Relaxed structures: Fm-3m Mg2Si(111) on Pnma SrCaSi(100)

8 cells of Mg2Si(111) on 3 of SrCaSi(100), with [10-1] along [001]; the film is strained by +1.8% and −4.9% in the plane and +1.0% along its normal. The learned potential PET-MAD placed the film on the substrate, for up to three pairs of terminations. DFT then relaxed up to 6 Å on each side of the interface, with the rest of the substrate held and the rest of the film rigid, and the same atoms of each slab alone.

The interface (36 Ca, 112 Mg, 92 Si and 36 Sr atoms), relaxed in r2SCAN+rVV10:
276
Lattice="0 9.1053 0 -14.7329 0 0 0 0 61.44" pbc="T T F"
Sr -13.505 7.402 6.509
Sr -8.594 7.402 6.509
Sr -3.683 7.402 6.509
Ca -13.511 3.647 7.141
Ca -8.6 3.647 7.141
Ca -3.689 3.647 7.141
Si -11.049 5.574 7.753
Si -6.138 5.574 7.753
Si -1.227 5.574 7.753
Si -13.507 0.948 8.33
Si -8.596 0.948 8.33
Si -3.685 0.948 8.33
Ca -11.049 8.548 8.905
Ca -6.138 8.548 8.905
Ca -1.227 8.548 8.905
Sr -11.048 2.92 9.862
Sr -6.137 2.92 9.862
Sr -1.226 2.92 9.862
Sr -13.504 6.197 10.236
Sr -8.593 6.197 10.236
Sr -3.682 6.197 10.236
Ca -13.506 0.663 11.316
Ca -8.595 0.663 11.316
Ca -3.684 0.663 11.316
Si -11.05 8.139 11.951
Si -6.139 8.139 11.951
Si -1.228 8.139 11.951
Si -13.505 3.587 12.223
Si -8.594 3.587 12.223
Si -3.683 3.587 12.223
Ca -11.05 5.227 12.912
Ca -6.139 5.227 12.912
Ca -1.228 5.227 12.912
Sr -11.05 1.633 13.931
Sr -6.139 1.633 13.931
Sr -1.228 1.633 13.931
Sr -13.505 7.472 14.276
Sr -8.594 7.472 14.276
Sr -3.683 7.472 14.276
Ca -13.505 3.878 15.296
Ca -8.594 3.878 15.296
Ca -3.683 3.878 15.296
Si -11.05 5.519 15.984
Si -6.139 5.519 15.984
Si -1.228 5.519 15.984
Si -13.505 0.966 16.256
Si -8.594 0.966 16.256
Si -3.683 0.966 16.256
Ca -11.05 8.431 16.945
Ca -6.139 8.431 16.945
Ca -1.228 8.431 16.945
Sr -11.05 2.92 17.964
Sr -6.139 2.92 17.964
Sr -1.228 2.92 17.964
Sr -13.505 6.186 18.309
Sr -8.594 6.186 18.309
Sr -3.683 6.186 18.309
Ca -13.505 0.674 19.329
Ca -8.594 0.674 19.329
Ca -3.683 0.674 19.329
Si -11.05 8.139 20.017
Si -6.139 8.139 20.017
Si -1.228 8.139 20.017
Si -13.505 3.587 20.289
Si -8.594 3.587 20.289
Si -3.683 3.587 20.289
Ca -11.05 5.227 20.978
Ca -6.139 5.227 20.978
Ca -1.228 5.227 20.978
Sr -11.05 1.633 21.997
Sr -6.139 1.633 21.997
Sr -1.228 1.633 21.997
Sr -13.505 7.472 22.343
Sr -8.594 7.472 22.343
Sr -3.683 7.472 22.343
Ca -13.505 3.878 23.362
Ca -8.594 3.878 23.362
Ca -3.683 3.878 23.362
Si -11.05 5.519 24.05
Si -6.139 5.519 24.05
Si -1.228 5.519 24.05
Si -13.505 0.966 24.323
Si -8.594 0.966 24.323
Si -3.683 0.966 24.323
Ca -11.052 8.37 25.033
Ca -6.077 8.438 24.972
Ca -1.289 8.468 24.971
Sr -11 2.921 25.922
Sr -1.331 2.919 26.031
Sr -6.042 2.889 26.071
Sr -13.774 6.173 26.349
Sr -8.377 6.152 26.387
Sr -3.649 6.197 26.441
Ca -13.512 0.715 27.239
Ca -8.579 0.555 27.367
Ca -3.722 0.55 27.766
Si -6.134 7.993 27.897
Si -1.148 8.057 28.1
Si -13.521 3.608 28.233
Si -8.569 3.639 28.177
Si -11.157 8.363 28.171
Si -3.545 3.481 28.269
Ca -11.236 5.484 28.635
Ca -5.783 5.085 29.307
Ca -1.409 5.298 29.436
Sr -10.939 2.151 29.705
Sr -0.865 1.609 29.811
Mg -13.49 7.763 29.921
Sr -6.794 1.665 30.232
Mg -8.813 5.021 30.515
Mg -5.581 7.888 30.45
Mg -10.188 8.006 30.825
Mg -13.387 4.261 30.924
Mg -2.636 8.021 30.934
Mg -3.358 3.35 30.995
Si -11.322 5.662 31.696
Si -4.258 0.981 31.918
Si -4.12 5.847 31.859
Si -7.776 7.868 31.971
Si -0.812 3.517 32.129
Si -0.301 8.231 32.12
Si -11.414 0.857 32.296
Si -8.063 3.393 32.365
Mg -13.761 1.615 32.797
Mg -8.875 0.958 33.026
Mg -1.882 1.163 33.036
Mg -10.796 3.328 33.01
Mg -5.518 3.538 32.985
Mg -1.567 5.9 32.951
Mg -12.617 7.745 33.011
Mg -8.852 5.799 33.207
Mg -5.347 7.924 33.168
Mg -4.191 1.122 34.827
Mg -0.473 3.534 34.794
Mg -4.08 5.679 34.777
Mg -0.413 8.029 34.846
Mg -11.445 0.967 34.926
Mg -11.508 5.643 34.874
Mg -7.798 7.964 34.902
Mg -7.832 3.386 34.965
Si -12.667 3.334 35.639
Si -1.665 1.157 35.785
Si -5.311 3.415 35.758
Si -1.646 5.733 35.794
Si -12.695 7.875 35.822
Si -5.327 7.936 35.834
Si -8.992 1.098 35.851
Si -9.039 5.692 35.865
Mg -13.9 1.116 36.742
Mg -6.533 1.116 36.742
Mg -10.216 3.392 36.742
Mg -2.85 3.392 36.742
Mg -13.9 5.669 36.742
Mg -6.533 5.669 36.742
Mg -10.216 7.945 36.742
Mg -2.85 7.945 36.742
Mg -9.033 1.116 38.56
Mg -1.667 1.116 38.56
Mg -12.716 3.393 38.56
Mg -5.35 3.393 38.56
Mg -9.033 5.669 38.56
Mg -1.667 5.669 38.56
Mg -12.716 7.945 38.56
Mg -5.35 7.945 38.56
Si -13.921 1.116 39.493
Si -6.554 1.116 39.493
Si -10.237 3.392 39.493
Si -2.871 3.392 39.493
Si -13.921 5.669 39.493
Si -6.554 5.669 39.493
Si -10.237 7.945 39.493
Si -2.871 7.945 39.493
Mg -11.444 1.116 40.428
Mg -4.078 1.116 40.428
Mg -7.761 3.392 40.428
Mg -0.394 3.392 40.428
Mg -11.444 5.669 40.428
Mg -4.078 5.669 40.428
Mg -7.761 7.945 40.428
Mg -0.394 7.945 40.428
Mg -13.944 1.116 42.246
Mg -6.578 1.116 42.246
Mg -10.261 3.393 42.246
Mg -2.894 3.393 42.246
Mg -13.944 5.669 42.246
Mg -6.578 5.669 42.246
Mg -10.261 7.945 42.246
Mg -2.894 7.945 42.246
Si -11.465 1.116 43.179
Si -4.099 1.116 43.179
Si -7.782 3.392 43.179
Si -0.415 3.392 43.179
Si -11.465 5.669 43.179
Si -4.099 5.669 43.179
Si -7.782 7.945 43.179
Si -0.415 7.945 43.179
Mg -8.989 1.116 44.114
Mg -1.622 1.116 44.114
Mg -12.672 3.392 44.114
Mg -5.305 3.392 44.114
Mg -8.989 5.669 44.114
Mg -1.622 5.669 44.114
Mg -12.672 7.945 44.114
Mg -5.305 7.945 44.114
Mg -11.489 1.116 45.932
Mg -4.122 1.116 45.932
Mg -7.805 3.393 45.932
Mg -0.439 3.393 45.932
Mg -11.489 5.669 45.932
Mg -4.122 5.669 45.932
Mg -7.805 7.945 45.932
Mg -0.439 7.945 45.932
Si -9.01 1.116 46.865
Si -1.643 1.116 46.865
Si -12.693 3.392 46.865
Si -5.326 3.392 46.865
Si -9.01 5.669 46.865
Si -1.643 5.669 46.865
Si -12.693 7.945 46.865
Si -5.326 7.945 46.865
Mg -13.9 1.116 47.8
Mg -6.533 1.116 47.8
Mg -10.216 3.392 47.8
Mg -2.85 3.392 47.8
Mg -13.9 5.669 47.8
Mg -6.533 5.669 47.8
Mg -10.216 7.945 47.8
Mg -2.85 7.945 47.8
Mg -9.033 1.116 49.618
Mg -1.667 1.116 49.618
Mg -12.716 3.393 49.618
Mg -5.35 3.393 49.618
Mg -9.033 5.669 49.618
Mg -1.667 5.669 49.618
Mg -12.716 7.945 49.618
Mg -5.35 7.945 49.618
Si -13.919 1.116 50.533
Si -6.553 1.116 50.533
Si -10.236 3.393 50.533
Si -2.87 3.393 50.533
Si -13.919 5.669 50.533
Si -6.553 5.669 50.533
Si -10.236 7.945 50.533
Si -2.87 7.945 50.533
Mg -11.443 1.115 51.485
Mg -4.077 1.115 51.485
Mg -7.76 3.391 51.485
Mg -0.394 3.391 51.485
Mg -11.443 5.668 51.485
Mg -4.077 5.668 51.485
Mg -7.76 7.944 51.485
Mg -0.394 7.944 51.485
Mg -13.95 1.115 53.255
Mg -6.584 1.115 53.255
Mg -10.267 3.391 53.255
Mg -2.901 3.391 53.255
Mg -13.95 5.667 53.255
Mg -6.584 5.667 53.255
Mg -10.267 7.944 53.255
Mg -2.901 7.944 53.255
Si -11.493 1.113 54.261
Si -4.126 1.113 54.261
Si -7.81 3.389 54.261
Si -0.443 3.389 54.261
Si -11.493 5.666 54.261
Si -4.126 5.666 54.261
Si -7.81 7.942 54.261
Si -0.443 7.942 54.261
Mg -9.016 1.114 54.994
Mg -1.65 1.114 54.994
Mg -12.7 3.391 54.994
Mg -5.333 3.391 54.994
Mg -9.016 5.667 54.994
Mg -1.65 5.667 54.994
Mg -12.7 7.943 54.994
Mg -5.333 7.943 54.994

The strained slab of Fm-3m Mg2Si(111) alone (112 Mg and 56 Si atoms), relaxed in r2SCAN+rVV10:
168
Lattice="0 9.1053 0 -14.7329 0 0 0 0 38.4" pbc="T T F"
Mg -13.921 1.1 7.381
Mg -6.554 1.1 7.381
Mg -10.237 3.377 7.381
Mg -2.871 3.377 7.381
Mg -13.921 5.653 7.381
Mg -6.554 5.653 7.381
Mg -10.238 7.929 7.381
Mg -2.871 7.929 7.381
Si -11.444 1.1 8.103
Si -4.078 1.101 8.103
Si -7.761 3.377 8.103
Si -0.395 3.377 8.103
Si -11.444 5.653 8.103
Si -4.078 5.653 8.103
Si -7.761 7.929 8.103
Si -0.395 7.929 8.103
Mg -8.985 1.1 9.1
Mg -1.618 1.101 9.101
Mg -12.668 3.377 9.101
Mg -5.302 3.377 9.1
Mg -8.985 5.653 9.1
Mg -1.618 5.653 9.1
Mg -12.668 7.929 9.101
Mg -5.302 7.929 9.1
Mg -11.493 1.101 10.892
Mg -4.127 1.101 10.892
Mg -7.81 3.377 10.892
Mg -0.443 3.377 10.892
Mg -11.493 5.653 10.892
Mg -4.127 5.653 10.892
Mg -7.81 7.929 10.892
Mg -0.443 7.929 10.892
Si -9.015 1.101 11.836
Si -1.648 1.101 11.836
Si -12.698 3.377 11.836
Si -5.332 3.377 11.836
Si -9.015 5.653 11.836
Si -1.648 5.653 11.836
Si -12.698 7.929 11.836
Si -5.332 7.929 11.836
Mg -13.903 1.101 12.766
Mg -6.536 1.101 12.766
Mg -10.22 3.377 12.766
Mg -2.853 3.377 12.766
Mg -13.903 5.653 12.766
Mg -6.536 5.653 12.766
Mg -10.22 7.93 12.766
Mg -2.853 7.93 12.766
Mg -9.036 1.101 14.584
Mg -1.67 1.101 14.584
Mg -12.72 3.377 14.584
Mg -5.353 3.377 14.584
Mg -9.036 5.654 14.584
Mg -1.67 5.654 14.584
Mg -12.72 7.93 14.584
Mg -5.353 7.93 14.584
Si -13.924 1.101 15.517
Si -6.557 1.101 15.517
Si -10.241 3.377 15.517
Si -2.874 3.377 15.517
Si -13.924 5.654 15.517
Si -6.557 5.654 15.517
Si -10.241 7.93 15.517
Si -2.874 7.93 15.517
Mg -11.447 1.101 16.452
Mg -4.081 1.101 16.452
Mg -7.764 3.377 16.452
Mg -0.398 3.377 16.452
Mg -11.447 5.653 16.452
Mg -4.081 5.653 16.452
Mg -7.764 7.93 16.452
Mg -0.398 7.93 16.452
Mg -13.947 1.101 18.27
Mg -6.581 1.101 18.27
Mg -10.264 3.377 18.27
Mg -2.897 3.377 18.27
Mg -13.947 5.654 18.27
Mg -6.581 5.654 18.27
Mg -10.264 7.93 18.27
Mg -2.897 7.93 18.27
Si -11.468 1.101 19.203
Si -4.102 1.101 19.203
Si -7.785 3.377 19.203
Si -0.419 3.377 19.203
Si -11.468 5.654 19.203
Si -4.102 5.654 19.203
Si -7.785 7.93 19.203
Si -0.419 7.93 19.203
Mg -8.992 1.101 20.139
Mg -1.625 1.101 20.139
Mg -12.675 3.377 20.139
Mg -5.309 3.377 20.139
Mg -8.992 5.653 20.139
Mg -1.625 5.653 20.139
Mg -12.675 7.93 20.139
Mg -5.309 7.93 20.139
Mg -11.492 1.101 21.956
Mg -4.125 1.101 21.956
Mg -7.808 3.377 21.956
Mg -0.442 3.377 21.956
Mg -11.492 5.654 21.956
Mg -4.125 5.654 21.956
Mg -7.808 7.93 21.956
Mg -0.442 7.93 21.956
Si -9.013 1.101 22.89
Si -1.646 1.101 22.89
Si -12.696 3.377 22.89
Si -5.33 3.377 22.89
Si -9.013 5.654 22.89
Si -1.646 5.654 22.89
Si -12.696 7.93 22.89
Si -5.33 7.93 22.89
Mg -13.903 1.101 23.825
Mg -6.536 1.101 23.825
Mg -10.22 3.377 23.825
Mg -2.853 3.377 23.825
Mg -13.903 5.653 23.825
Mg -6.536 5.653 23.825
Mg -10.22 7.93 23.825
Mg -2.853 7.93 23.825
Mg -9.036 1.101 25.643
Mg -1.67 1.101 25.643
Mg -12.72 3.377 25.643
Mg -5.353 3.377 25.643
Mg -9.036 5.654 25.643
Mg -1.67 5.654 25.643
Mg -12.72 7.93 25.643
Mg -5.353 7.93 25.643
Si -13.923 1.101 26.558
Si -6.556 1.101 26.558
Si -10.239 3.377 26.558
Si -2.873 3.377 26.558
Si -13.923 5.654 26.558
Si -6.556 5.654 26.558
Si -10.239 7.93 26.558
Si -2.873 7.93 26.558
Mg -11.447 1.1 27.509
Mg -4.08 1.1 27.509
Mg -7.763 3.376 27.509
Mg -0.397 3.376 27.509
Mg -11.447 5.652 27.509
Mg -4.08 5.652 27.509
Mg -7.763 7.929 27.509
Mg -0.397 7.929 27.509
Mg -13.953 1.099 29.28
Mg -6.587 1.099 29.28
Mg -10.27 3.376 29.28
Mg -2.904 3.376 29.28
Mg -13.953 5.652 29.28
Mg -6.587 5.652 29.28
Mg -10.27 7.928 29.28
Mg -2.904 7.928 29.28
Si -11.496 1.098 30.286
Si -4.13 1.098 30.286
Si -7.813 3.374 30.286
Si -0.446 3.374 30.286
Si -11.496 5.65 30.286
Si -4.13 5.65 30.286
Si -7.813 7.927 30.286
Si -0.446 7.927 30.286
Mg -9.02 1.099 31.019
Mg -1.653 1.099 31.019
Mg -12.703 3.376 31.019
Mg -5.336 3.376 31.019
Mg -9.02 5.652 31.019
Mg -1.653 5.652 31.019
Mg -12.703 7.928 31.019
Mg -5.336 7.928 31.019
